Relaxed structures: I4/mcm Pt3Ge(112) on Fm-3m Cu(110)

2 cells of Pt3Ge(112) on 9 of Cu(110), with [1-10] along [1-10]; the film is strained by −3.0% and −4.1% in the plane and +7.1% along its normal. The learned potential PET-MAD placed the film on the substrate, for up to three pairs of terminations. DFT then relaxed up to 6 Å on each side of the interface, with the rest of the substrate held and the rest of the film rigid, and the same atoms of each slab alone.

The interface (90 Cu, 20 Ge and 60 Pt atoms), relaxed in r2SCAN+rVV10:
170
Lattice="7.5718 0 0 0 10.7081 0 0 0 40.32" pbc="T T F"
Cu 1.266 1.783 6.724
Cu 3.789 1.783 6.724
Cu 6.313 1.783 6.724
Cu 1.266 5.352 6.724
Cu 3.789 5.352 6.724
Cu 6.313 5.352 6.724
Cu 1.266 8.921 6.724
Cu 3.789 8.921 6.724
Cu 6.313 8.921 6.724
Cu 0.004 3.568 7.859
Cu 2.528 3.568 7.859
Cu 5.052 3.568 7.859
Cu 0.004 7.137 7.859
Cu 2.528 7.137 7.859
Cu 5.052 7.137 7.859
Cu 0.004 10.706 7.859
Cu 2.528 10.706 7.859
Cu 5.052 10.706 7.859
Cu 1.267 1.785 9.156
Cu 3.791 1.785 9.156
Cu 6.315 1.785 9.156
Cu 1.267 5.354 9.156
Cu 3.791 5.354 9.156
Cu 6.315 5.354 9.156
Cu 1.267 8.924 9.156
Cu 3.791 8.924 9.156
Cu 6.315 8.924 9.156
Cu 0.001 0 10.391
Cu 2.525 0 10.391
Cu 5.049 0 10.391
Cu 0.001 3.569 10.391
Cu 2.525 3.569 10.391
Cu 5.049 3.569 10.391
Cu 0.001 7.139 10.391
Cu 2.525 7.139 10.391
Cu 5.049 7.139 10.391
Cu 1.262 1.785 11.63
Cu 3.786 1.785 11.63
Cu 6.31 1.785 11.63
Cu 1.262 5.354 11.63
Cu 3.786 5.354 11.63
Cu 6.31 5.354 11.63
Cu 1.262 8.924 11.63
Cu 3.786 8.924 11.63
Cu 6.31 8.924 11.63
Cu 2.534 0.004 12.894
Cu 5.049 0.003 12.91
Cu 7.566 0.003 12.885
Cu 0 3.566 12.887
Cu 2.529 3.566 12.892
Cu 5.049 3.558 12.901
Cu -0.001 7.14 12.878
Cu 2.532 7.142 12.886
Cu 5.048 7.147 12.912
Cu 1.267 1.782 14.137
Cu 3.8 5.345 14.149
Cu 6.304 5.35 14.135
Cu 1.266 5.354 14.131
Cu 1.267 8.928 14.114
Cu 3.791 1.782 14.174
Cu 6.316 1.783 14.161
Cu 3.8 8.936 14.176
Cu 6.306 8.928 14.159
Cu 0.009 0.009 15.381
Cu 2.529 0.018 15.41
Cu 5.06 3.538 15.426
Cu 0.017 3.567 15.379
Cu 2.525 3.559 15.397
Cu 2.555 7.136 15.362
Cu 7.56 7.137 15.356
Cu 5.06 0.035 15.45
Cu 5.041 7.131 15.477
Cu 1.268 1.804 16.648
Cu 3.797 5.292 16.634
Cu 6.311 5.326 16.603
Cu 1.286 5.383 16.614
Cu 1.285 8.891 16.567
Cu 3.792 1.808 16.727
Cu 6.337 1.81 16.715
Cu 6.295 8.938 16.658
Cu 3.806 8.973 16.695
Cu 2.742 7.095 17.802
Cu 7.443 7.101 17.806
Cu 0.021 10.664 17.835
Cu 2.535 0.043 17.936
Cu 2.512 3.583 17.939
Cu 7.567 3.661 17.868
Cu 5.074 0.056 18.005
Cu 5.05 3.636 17.976
Cu 5.101 6.074 18.613
Ge 5.176 8.421 18.863
Pt 1.33 8.8 19.045
Pt 1.307 5.474 19.206
Pt 1.073 1.766 19.311
Pt 3.773 1.836 19.437
Ge 6.237 1.937 19.556
Pt 3.698 4.449 20.147
Pt 6.539 4.4 20.148
Pt 3.653 9.892 20.172
Pt 6.627 10.077 20.167
Pt 3.251 7.177 20.336
Pt 6.968 7.227 20.341
Pt 1.359 3.615 21.379
Ge 1.381 0.855 21.522
Ge 1.337 6.038 21.636
Pt 1.342 9.168 21.646
Ge 5.119 5.807 21.703
Pt 5.114 2.698 21.764
Ge 5.057 0.326 21.874
Pt 5.109 8.256 22.038
Pt 6.898 4.64 23.096
Pt 3.326 4.651 23.108
Pt 2.794 1.98 23.182
Pt 7.464 1.984 23.174
Pt 2.766 7.316 23.211
Pt 7.461 7.321 23.192
Pt 6.903 10.047 23.218
Pt 3.319 10.017 23.282
Pt 5.124 1.132 24.45
Ge 5.113 3.537 24.433
Pt 5.112 6.398 24.425
Ge 5.136 8.797 24.554
Ge 1.331 3.141 24.841
Pt 1.326 0.19 24.91
Pt 1.326 5.544 24.91
Ge 1.324 8.494 24.861
Pt 3.141 1.991 26.168
Pt 7.079 2 26.161
Pt 3.684 4.665 26.163
Pt 6.534 4.679 26.162
Pt 3.141 7.345 26.168
Pt 7.079 7.354 26.161
Pt 3.684 10.019 26.163
Pt 6.534 10.034 26.162
Pt 1.317 3.804 27.418
Pt 1.317 9.159 27.418
Ge 1.326 0.86 27.486
Ge 1.326 6.214 27.486
Ge 5.112 0.516 27.83
Ge 5.112 5.87 27.83
Pt 5.111 2.886 27.892
Pt 5.111 8.24 27.892
Pt 3.336 4.616 29.144
Pt 3.336 9.97 29.144
Pt 2.709 1.944 29.242
Pt 7.508 1.942 29.24
Pt 6.88 4.615 29.152
Pt 2.709 7.298 29.242
Pt 7.508 7.296 29.24
Pt 6.88 9.97 29.152
Pt 5.108 1.067 30.268
Ge 1.326 3.818 30.307
Pt 5.108 6.421 30.268
Ge 1.326 9.172 30.307
Ge 5.11 3.544 30.681
Ge 5.11 8.898 30.681
Pt 1.322 0.752 31.386
Pt 1.322 6.106 31.386
Pt 3.557 2.213 32.22
Pt 6.66 2.211 32.218
Pt 3.643 4.887 32.185
Pt 6.574 4.887 32.191
Pt 3.557 7.567 32.22
Pt 6.66 7.565 32.218
Pt 3.643 10.241 32.185
Pt 6.574 10.241 32.191
Pt 1.321 3.512 32.623
Pt 1.321 8.866 32.623
Ge 5.108 0.911 33.642
Ge 5.108 6.265 33.642

The strained slab of I4/mcm Pt3Ge(112) alone (20 Ge and 60 Pt atoms), relaxed in r2SCAN+rVV10:
80
Lattice="7.5718 0 0 0 10.7081 0 0 0 28.8" pbc="T T F"
Ge 5.132 8.404 6.803
Ge 5.133 2.483 7.577
Pt 1.347 8.236 7.819
Pt 1.347 5.603 7.935
Ge 1.347 0.04 8.073
Pt 3.657 6.93 8.141
Pt 6.608 6.93 8.14
Pt 3.64 4.253 8.487
Pt 6.625 4.253 8.487
Pt 3.69 9.6 8.531
Pt 6.575 9.6 8.53
Pt 3.129 1.558 8.806
Pt 7.137 1.558 8.808
Pt 1.347 3.419 9.713
Ge 5.133 0.359 9.947
Ge 5.133 5.684 9.859
Pt 1.347 9.339 10.133
Ge 1.347 5.848 10.293
Pt 5.133 8.073 10.332
Pt 5.132 2.763 10.398
Pt 3.357 4.721 11.407
Pt 6.908 4.722 11.407
Pt 2.786 7.394 11.545
Pt 7.48 7.395 11.546
Pt 3.437 10.085 11.546
Pt 6.83 10.087 11.545
Pt 2.747 1.991 11.565
Pt 7.518 1.993 11.566
Pt 5.13 1.135 12.81
Ge 5.135 3.535 12.849
Pt 5.13 6.419 12.761
Ge 5.136 8.812 12.857
Pt 1.348 0.195 13.245
Ge 1.35 3.161 13.197
Pt 1.348 5.549 13.245
Ge 1.35 8.518 13.215
Pt 3.163 1.996 14.503
Pt 7.101 2.005 14.496
Pt 3.706 4.67 14.498
Pt 6.556 4.684 14.497
Pt 3.163 7.35 14.503
Pt 7.101 7.359 14.496
Pt 3.706 10.024 14.498
Pt 6.556 10.039 14.497
Ge 1.347 0.865 15.821
Pt 1.339 3.809 15.752
Ge 1.347 6.219 15.821
Pt 1.339 9.164 15.752
Ge 5.134 0.521 16.165
Pt 5.132 2.891 16.227
Ge 5.134 5.875 16.165
Pt 5.132 8.245 16.227
Pt 3.358 4.621 17.479
Pt 6.901 4.62 17.487
Pt 3.358 9.976 17.479
Pt 6.901 9.975 17.487
Pt 2.73 1.949 17.577
Pt 7.53 1.947 17.575
Pt 2.73 7.303 17.577
Pt 7.53 7.301 17.575
Pt 5.13 1.072 18.603
Ge 1.347 3.823 18.642
Pt 5.13 6.426 18.603
Ge 1.347 9.177 18.642
Ge 5.131 3.549 19.016
Ge 5.131 8.903 19.016
Pt 1.343 0.757 19.721
Pt 1.343 6.111 19.721
Pt 3.665 4.892 20.519
Pt 6.595 4.892 20.526
Pt 3.665 10.246 20.519
Pt 6.595 10.246 20.526
Pt 3.578 2.218 20.555
Pt 6.681 2.216 20.553
Pt 3.578 7.572 20.555
Pt 6.681 7.57 20.553
Pt 1.343 3.517 20.958
Pt 1.343 8.871 20.958
Ge 5.13 0.916 21.977
Ge 5.13 6.27 21.977

The interface (90 Cu, 20 Ge and 60 Pt atoms), relaxed in r2SCAN+rVV10:
170
Lattice="7.5718 0 0 0 10.7081 0 0 0 40.32" pbc="T T F"
Cu 1.266 1.783 6.763
Cu 3.789 1.783 6.763
Cu 6.313 1.783 6.763
Cu 1.266 5.352 6.763
Cu 3.789 5.352 6.763
Cu 6.313 5.352 6.763
Cu 1.266 8.921 6.763
Cu 3.789 8.921 6.763
Cu 6.313 8.921 6.763
Cu 0.004 3.568 7.898
Cu 2.528 3.568 7.898
Cu 5.052 3.568 7.898
Cu 0.004 7.137 7.898
Cu 2.528 7.137 7.898
Cu 5.052 7.137 7.898
Cu 0.004 10.706 7.898
Cu 2.528 10.706 7.898
Cu 5.052 10.706 7.898
Cu 1.267 1.785 9.196
Cu 3.791 1.785 9.196
Cu 6.315 1.785 9.196
Cu 1.267 5.354 9.196
Cu 3.791 5.354 9.196
Cu 6.315 5.354 9.196
Cu 1.267 8.924 9.196
Cu 3.791 8.924 9.196
Cu 6.315 8.924 9.196
Cu 0.001 0 10.431
Cu 2.525 0 10.431
Cu 5.049 0 10.431
Cu 0.001 3.569 10.431
Cu 2.525 3.569 10.431
Cu 5.049 3.569 10.431
Cu 0.001 7.139 10.431
Cu 2.525 7.139 10.431
Cu 5.049 7.139 10.431
Cu 1.262 1.785 11.669
Cu 3.786 1.785 11.669
Cu 6.31 1.785 11.669
Cu 1.262 5.354 11.669
Cu 3.786 5.354 11.669
Cu 6.31 5.354 11.669
Cu 1.262 8.924 11.669
Cu 3.786 8.924 11.669
Cu 6.31 8.924 11.669
Cu 2.522 0.002 12.923
Cu 5.047 0.007 12.939
Cu 7.57 0.001 12.931
Cu -0.001 3.577 12.936
Cu 2.519 3.58 12.928
Cu 5.05 3.574 12.943
Cu 2.527 7.136 12.931
Cu 5.043 7.132 12.937
Cu 7.569 7.133 12.916
Cu 1.255 1.791 14.185
Cu 3.781 1.797 14.168
Cu 6.314 1.804 14.2
Cu 6.3 5.347 14.2
Cu 1.266 5.361 14.203
Cu 3.785 5.35 14.212
Cu 1.262 8.921 14.181
Cu 3.789 8.927 14.201
Cu 6.3 8.922 14.176
Cu 5.049 0.034 15.444
Cu 7.563 0.005 15.428
Cu 2.509 3.565 15.428
Cu 2.532 7.144 15.44
Cu 7.562 7.135 15.395
Cu 2.52 10.706 15.411
Cu 0.013 3.594 15.456
Cu 5.039 3.563 15.479
Cu 5.035 7.13 15.46
Cu 1.254 1.745 16.713
Cu 3.792 1.766 16.672
Cu 6.337 1.82 16.74
Cu 6.253 5.348 16.717
Cu 1.25 8.921 16.683
Cu 3.822 8.944 16.714
Cu 6.266 8.965 16.658
Cu 3.752 5.323 16.75
Cu 1.268 5.412 16.768
Cu 2.498 3.443 17.846
Cu 7.423 7.2 17.788
Cu 7.554 3.682 17.918
Cu 2.561 7.242 17.919
Cu 2.6 10.659 17.869
Cu 7.57 10.661 17.902
Cu 5.089 0.098 17.961
Cu 5.03 3.487 18.029
Cu 4.962 7.127 17.973
Ge 6.88 1.878 19.439
Pt 3.561 5.096 19.411
Pt 1.088 8.851 19.448
Pt 6.19 5.438 19.529
Pt 3.934 9.103 19.486
Pt 1.115 6.064 19.602
Pt 1.485 0.757 19.894
Ge 6.288 7.853 19.942
Pt 1.314 3.499 20.075
Pt 6.296 10.327 20.235
Pt 5.299 3.214 20.68
Ge 2.834 7.299 20.72
Ge 3.177 2.167 20.9
Pt 4.197 0.182 21.785
Pt 0.42 5.254 22.042
Pt 4.248 5.43 21.994
Pt 0.11 7.965 21.995
Pt 4.885 8.166 22.036
Pt 7.542 2.613 22.189
Pt 0.528 10.68 22.243
Ge 2.368 4.293 23.125
Ge 2.545 9.687 23.131
Pt 2.372 1.878 23.247
Ge 5.781 3.871 23.241
Pt 2.423 7.28 23.164
Ge 6.359 9.338 23.648
Pt 6.029 1.028 23.688
Pt 6.195 6.282 23.737
Pt 3.804 0.074 24.932
Pt 4.352 2.796 24.916
Pt 0.961 5.332 24.921
Pt 3.795 5.441 24.891
Pt 4.394 8.119 24.906
Pt 0.956 0.001 24.983
Pt 0.407 2.697 24.999
Pt 0.461 8.02 24.96
Ge 6.169 1.581 26.228
Pt 6.161 4.526 26.16
Ge 6.169 6.935 26.228
Pt 6.161 9.88 26.16
Ge 2.384 1.237 26.572
Pt 2.384 3.647 26.64
Ge 2.384 6.591 26.572
Pt 2.384 9.002 26.64
Pt 0.565 0.103 27.891
Pt 4.199 0.095 27.898
Pt 0.02 2.783 27.892
Pt 4.741 2.769 27.892
Pt 4.199 5.449 27.898
Pt 0.565 5.457 27.891
Pt 0.02 8.137 27.892
Pt 4.741 8.123 27.892
Pt 2.408 1.879 29.085
Pt 2.408 7.234 29.085
Ge 2.441 4.343 29.286
Ge 2.441 9.697 29.286
Ge 6.109 4.008 29.52
Ge 6.109 9.363 29.52
Pt 6.142 1.053 29.692
Pt 6.142 6.407 29.692
Pt 0.457 2.939 30.636
Pt 0.457 8.293 30.636
Pt 0.987 0.27 30.81
Pt 4.256 2.89 30.816
Pt 0.987 5.624 30.81
Pt 4.256 8.244 30.816
Pt 3.753 0.241 31.227
Pt 3.753 5.596 31.227
Pt 6.114 4.455 32.04
Pt 6.114 9.809 32.04
Ge 5.746 1.495 32.235
Ge 5.746 6.849 32.235
Pt 2.361 3.666 32.527
Pt 2.361 9.02 32.527
Ge 2.229 1.31 32.834
Ge 2.229 6.665 32.834
Pt 7.563 2.545 33.309
Pt 7.563 7.899 33.309
Pt 0.483 5.25 33.613
Pt 0.483 10.604 33.613

The strained slab of I4/mcm Pt3Ge(112) alone (20 Ge and 60 Pt atoms), relaxed in r2SCAN+rVV10:
80
Lattice="7.5718 0 0 0 10.7081 0 0 0 28" pbc="T T F"
Ge 6.642 8.049 6.623
Pt 0.902 6.183 7.323
Pt 3.8 9.518 7.293
Pt 3.418 5.067 7.438
Pt 1.182 8.981 7.431
Pt 1.786 0.786 7.507
Ge 7.046 1.697 7.537
Pt 1.243 3.555 7.647
Pt 5.854 6.205 7.913
Ge 2.94 7.361 8.042
Pt 6.304 10.119 8
Pt 5.501 3.472 8.285
Ge 3.33 2.428 8.397
Pt 4.284 0.394 9.444
Pt 7.517 7.924 9.559
Pt 4.743 8.252 9.624
Pt 0.421 5.233 9.75
Pt 0.049 2.568 9.832
Pt 4.25 5.4 9.905
Pt 0.638 10.606 9.86
Pt 2.32 7.243 10.673
Ge 2.722 9.646 10.706
Pt 2.442 1.874 10.848
Ge 5.908 3.87 10.933
Ge 2.337 4.253 10.867
Ge 6.363 9.298 11.255
Pt 6.126 0.998 11.363
Pt 6.216 6.363 11.434
Pt 4.372 8.162 12.505
Pt 1.002 0.048 12.598
Pt 3.838 0.113 12.576
Pt 0.464 2.74 12.648
Pt 4.402 2.813 12.556
Pt 0.985 5.403 12.581
Pt 3.833 5.459 12.611
Pt 0.493 8.081 12.615
Pt 6.189 4.574 13.809
Pt 6.189 9.928 13.809
Ge 6.198 1.63 13.877
Ge 6.198 6.984 13.877
Ge 2.412 1.286 14.221
Ge 2.412 6.64 14.221
Pt 2.412 3.696 14.289
Pt 2.412 9.05 14.289
Pt 4.227 0.143 15.547
Pt 0.594 0.152 15.539
Pt 0.049 2.832 15.541
Pt 4.77 2.817 15.541
Pt 0.594 5.506 15.539
Pt 4.227 5.497 15.547
Pt 0.049 8.186 15.541
Pt 4.77 8.172 15.541
Pt 2.437 1.928 16.734
Pt 2.437 7.282 16.734
Ge 2.47 4.392 16.935
Ge 2.47 9.746 16.935
Ge 6.138 4.057 17.169
Ge 6.138 9.411 17.169
Pt 6.171 1.102 17.341
Pt 6.171 6.456 17.341
Pt 0.486 2.988 18.285
Pt 0.486 8.342 18.285
Pt 1.016 0.319 18.459
Pt 4.285 2.939 18.464
Pt 1.016 5.673 18.459
Pt 4.285 8.293 18.464
Pt 3.782 0.29 18.875
Pt 3.782 5.644 18.875
Pt 6.143 4.504 19.688
Pt 6.143 9.858 19.688
Ge 5.775 1.544 19.884
Ge 5.775 6.898 19.884
Pt 2.39 3.714 20.176
Pt 2.39 9.068 20.176
Ge 2.258 1.359 20.483
Ge 2.258 6.713 20.483
Pt 0.02 2.594 20.957
Pt 0.02 7.948 20.957
Pt 0.512 5.298 21.261
Pt 0.512 10.652 21.261

The interface (90 Cu, 20 Ge and 60 Pt atoms), relaxed in r2SCAN+rVV10:
170
Lattice="7.5718 0 0 0 10.7081 0 0 0 40.32" pbc="T T F"
Cu 1.266 1.783 6.85
Cu 3.789 1.783 6.85
Cu 6.313 1.783 6.85
Cu 1.266 5.352 6.85
Cu 3.789 5.352 6.85
Cu 6.313 5.352 6.85
Cu 1.266 8.921 6.85
Cu 3.789 8.921 6.85
Cu 6.313 8.921 6.85
Cu 0.004 3.568 7.985
Cu 2.528 3.568 7.985
Cu 5.052 3.568 7.985
Cu 0.004 7.137 7.985
Cu 2.528 7.137 7.985
Cu 5.052 7.137 7.985
Cu 0.004 10.706 7.985
Cu 2.528 10.706 7.985
Cu 5.052 10.706 7.985
Cu 1.267 1.785 9.282
Cu 3.791 1.785 9.282
Cu 6.315 1.785 9.282
Cu 1.267 5.354 9.282
Cu 3.791 5.354 9.282
Cu 6.315 5.354 9.282
Cu 1.267 8.924 9.282
Cu 3.791 8.924 9.282
Cu 6.315 8.924 9.282
Cu 0.001 0 10.517
Cu 2.525 0 10.517
Cu 5.049 0 10.517
Cu 0.001 3.569 10.517
Cu 2.525 3.569 10.517
Cu 5.049 3.569 10.517
Cu 0.001 7.139 10.517
Cu 2.525 7.139 10.517
Cu 5.049 7.139 10.517
Cu 1.262 1.785 11.755
Cu 3.786 1.785 11.755
Cu 6.31 1.785 11.755
Cu 1.262 5.354 11.755
Cu 3.786 5.354 11.755
Cu 6.31 5.354 11.755
Cu 1.262 8.924 11.755
Cu 3.786 8.924 11.755
Cu 6.31 8.924 11.755
Cu 2.52 0.005 13.024
Cu 5.041 0.005 13.019
Cu 7.568 0.006 13.022
Cu 2.521 3.564 13.012
Cu 5.043 3.568 13.014
Cu 7.57 3.564 13.019
Cu 2.515 7.142 13.011
Cu 5.047 7.136 13.022
Cu 7.569 7.142 13.014
Cu 1.254 1.79 14.294
Cu 3.779 1.792 14.293
Cu 6.302 1.795 14.271
Cu 6.306 5.347 14.261
Cu 1.25 5.357 14.267
Cu 3.773 5.353 14.252
Cu 1.251 8.926 14.272
Cu 3.784 8.924 14.268
Cu 6.297 8.929 14.266
Cu 5.034 0.015 15.525
Cu 2.502 3.584 15.516
Cu 5.028 3.585 15.536
Cu 2.511 7.139 15.503
Cu 5.04 7.121 15.529
Cu 7.545 7.139 15.511
Cu 2.516 10.704 15.529
Cu 7.57 10.702 15.532
Cu 7.571 3.588 15.551
Cu 6.314 1.829 16.727
Cu 3.789 5.387 16.739
Cu 1.243 1.811 16.838
Cu 3.75 1.83 16.801
Cu 1.223 5.4 16.789
Cu 6.267 5.352 16.765
Cu 1.242 8.876 16.808
Cu 3.788 8.863 16.759
Cu 6.265 8.904 16.75
Cu 2.504 3.711 17.973
Cu 2.614 7.075 18.001
Cu 7.421 7.104 17.992
Cu 4.975 10.649 18.003
Cu 2.525 10.656 17.97
Cu 7.511 10.666 18.007
Cu 4.989 3.732 18.146
Cu 7.491 3.673 18.126
Cu 5.036 6.102 18.834
Ge 5.105 8.447 18.992
Ge 6.119 1.757 19.07
Pt 3.696 1.823 19.449
Ge 1.311 8.784 19.353
Pt 1.178 5.468 19.522
Pt 1.331 0.532 20.142
Ge 1.607 3.023 20.113
Pt 3.632 4.509 20.362
Pt 3.688 9.936 20.4
Pt 3.132 7.27 20.488
Pt 6.931 7.485 20.469
Pt 6.415 10.17 20.504
Pt 6.377 4.755 20.673
Pt 7.039 2.179 21.183
Pt 1.228 9.052 21.912
Ge 1.178 6.469 22
Ge 4.823 0.647 22.112
Pt 1.158 4.091 22.241
Ge 4.803 5.912 22.162
Pt 4.82 3.035 22.343
Pt 4.976 8.316 22.33
Ge 1.12 0.708 22.612
Pt 3.199 10.223 23.61
Pt 6.632 10.233 23.552
Pt 2.621 2.228 23.741
Pt 6.608 4.917 23.698
Pt 7.257 7.545 23.718
Pt 3.209 4.896 23.768
Pt 2.646 7.54 23.756
Pt 7.175 2.248 23.881
Pt 4.9 1.261 24.985
Ge 4.935 3.678 25.042
Pt 4.939 6.662 25.026
Ge 4.935 9.032 25.042
Ge 1.149 3.334 25.386
Ge 1.149 8.688 25.386
Pt 1.149 0.39 25.454
Pt 1.149 5.744 25.454
Pt 2.964 2.191 26.712
Pt 6.902 2.2 26.705
Pt 3.507 4.865 26.706
Pt 6.357 4.88 26.706
Pt 2.964 7.545 26.712
Pt 6.902 7.554 26.705
Pt 3.507 10.22 26.706
Pt 6.357 10.234 26.706
Ge 1.142 1.026 27.966
Pt 1.14 4.005 27.961
Ge 1.142 6.38 27.966
Pt 1.14 9.359 27.961
Ge 4.928 0.655 28.401
Pt 4.932 3.072 28.425
Ge 4.928 6.01 28.401
Pt 4.932 8.426 28.425
Pt 2.572 2.158 29.592
Pt 7.288 2.167 29.592
Pt 2.572 7.512 29.592
Pt 7.288 7.521 29.592
Pt 3.162 4.838 29.733
Pt 6.695 4.846 29.734
Pt 3.162 10.193 29.733
Pt 6.695 10.2 29.734
Pt 4.928 1.416 30.891
Pt 4.928 6.77 30.891
Ge 1.15 3.597 31.117
Ge 1.15 8.951 31.117
Ge 4.928 3.819 31.395
Ge 4.928 9.173 31.395
Pt 1.145 0.684 31.493
Pt 1.145 6.038 31.493
Pt 2.977 2.608 32.459
Pt 6.887 2.609 32.451
Pt 2.977 7.963 32.459
Pt 6.887 7.963 32.451
Pt 3.498 5.311 32.694
Pt 6.364 5.312 32.691
Pt 3.498 10.665 32.694
Pt 6.364 10.666 32.691
Pt 1.147 4.282 33.526
Pt 1.147 9.636 33.526

The strained slab of I4/mcm Pt3Ge(112) alone (20 Ge and 60 Pt atoms), relaxed in r2SCAN+rVV10:
80
Lattice="7.5718 0 0 0 10.7081 0 0 0 28" pbc="T T F"
Ge 4.92 3.228 6.956
Ge 1.137 3.33 6.966
Ge 4.921 8.583 6.957
Ge 1.137 8.689 6.964
Pt 1.135 0.441 7.206
Pt 1.135 5.79 7.207
Pt 2.989 2.195 8.127
Pt 6.853 2.197 8.123
Pt 2.988 7.549 8.12
Pt 6.855 7.551 8.117
Pt 3.478 4.871 8.167
Pt 6.363 4.873 8.166
Pt 3.477 10.225 8.169
Pt 6.364 10.227 8.168
Pt 1.135 3.926 9.554
Pt 1.135 9.277 9.553
Ge 1.135 0.978 9.668
Ge 1.135 6.335 9.667
Ge 4.921 0.68 9.797
Ge 4.921 6.031 9.797
Pt 4.922 3.084 9.886
Pt 4.922 8.435 9.884
Pt 2.604 2.218 11.228
Pt 7.239 2.219 11.228
Pt 3.152 4.896 11.217
Pt 6.692 4.897 11.218
Pt 2.604 7.572 11.228
Pt 7.239 7.573 11.228
Pt 3.152 10.25 11.216
Pt 6.691 10.251 11.217
Pt 4.92 1.322 12.475
Ge 4.923 3.717 12.529
Pt 4.92 6.676 12.475
Ge 4.923 9.071 12.529
Pt 1.138 0.429 12.941
Ge 1.138 3.372 12.873
Pt 1.138 5.783 12.941
Ge 1.138 8.726 12.873
Pt 2.952 2.23 14.199
Pt 6.891 2.239 14.192
Pt 3.495 4.904 14.193
Pt 6.346 4.918 14.193
Pt 2.952 7.584 14.199
Pt 6.891 7.593 14.192
Pt 3.495 10.258 14.193
Pt 6.346 10.273 14.193
Pt 1.129 4.043 15.448
Pt 1.129 9.397 15.448
Ge 1.13 1.065 15.453
Ge 1.13 6.419 15.453
Ge 4.917 0.694 15.889
Pt 4.92 3.111 15.912
Ge 4.917 6.048 15.889
Pt 4.92 8.465 15.912
Pt 2.56 2.197 17.079
Pt 7.277 2.206 17.079
Pt 2.56 7.551 17.079
Pt 7.277 7.56 17.079
Pt 3.151 4.877 17.22
Pt 6.683 4.885 17.221
Pt 3.151 10.231 17.22
Pt 6.683 10.239 17.221
Pt 4.917 1.455 18.378
Pt 4.917 6.809 18.378
Ge 1.139 3.636 18.604
Ge 1.139 8.99 18.604
Ge 4.916 3.858 18.882
Ge 4.916 9.212 18.882
Pt 1.133 0.722 18.98
Pt 1.133 6.077 18.98
Pt 2.965 2.647 19.946
Pt 6.875 2.648 19.938
Pt 2.965 8.001 19.946
Pt 6.875 8.002 19.938
Pt 3.486 5.349 20.181
Pt 6.353 5.35 20.178
Pt 3.486 10.703 20.181
Pt 6.353 10.704 20.178
Pt 1.135 4.32 21.013
Pt 1.135 9.675 21.013
